Relaxed structures: P-62m TaN(11-20) on Fm-3m TiN(100)

1 cell of TaN(11-20) on 3 of TiN(100), with [0001] along [011]; the film is strained by +3.0% and −0.2% in the plane and −0.6% along its normal. The learned potential PET-MAD placed the film on the substrate, for up to three pairs of terminations. DFT then relaxed up to 6 Å on each side of the interface, with the rest of the substrate held and the rest of the film rigid, and the same atoms of each slab alone.

The strained slab of P-62m TaN(11-20) alone (15 N and 15 Ta atoms), relaxed in r2SCAN+rVV10:
30
Lattice="2.9929 0 0 0 8.9787 0 0 0 25.6" pbc="T T F"
N 2.989 3.262 7.121
N 2.989 8.742 7.121
N 2.989 6.002 7.496
Ta 1.492 4.468 7.939
Ta 1.492 7.535 7.939
Ta 2.989 1.513 7.987
N 2.989 4.231 9.602
N 2.988 7.772 9.601
N 2.989 1.512 10.033
Ta 1.492 0.015 10.582
Ta 1.493 3.009 10.582
Ta 2.989 6.002 10.568
N 2.99 3.252 12.149
N 2.987 8.751 12.148
N 2.989 6.002 12.616
Ta 2.989 1.512 13.172
Ta 1.492 4.503 13.161
Ta 1.492 7.5 13.163
N 2.989 4.282 14.758
N 2.99 7.724 14.762
N 2.989 1.516 15.161
Ta 1.493 0.028 15.716
Ta 1.493 3.003 15.719
Ta 2.988 6.002 15.869
N 2.991 3.115 17.314
N 2.988 8.909 17.311
Ta 1.493 4.561 18.058
Ta 1.49 7.48 18.081
N 2.99 6.024 18.271
Ta 2.989 1.521 18.482
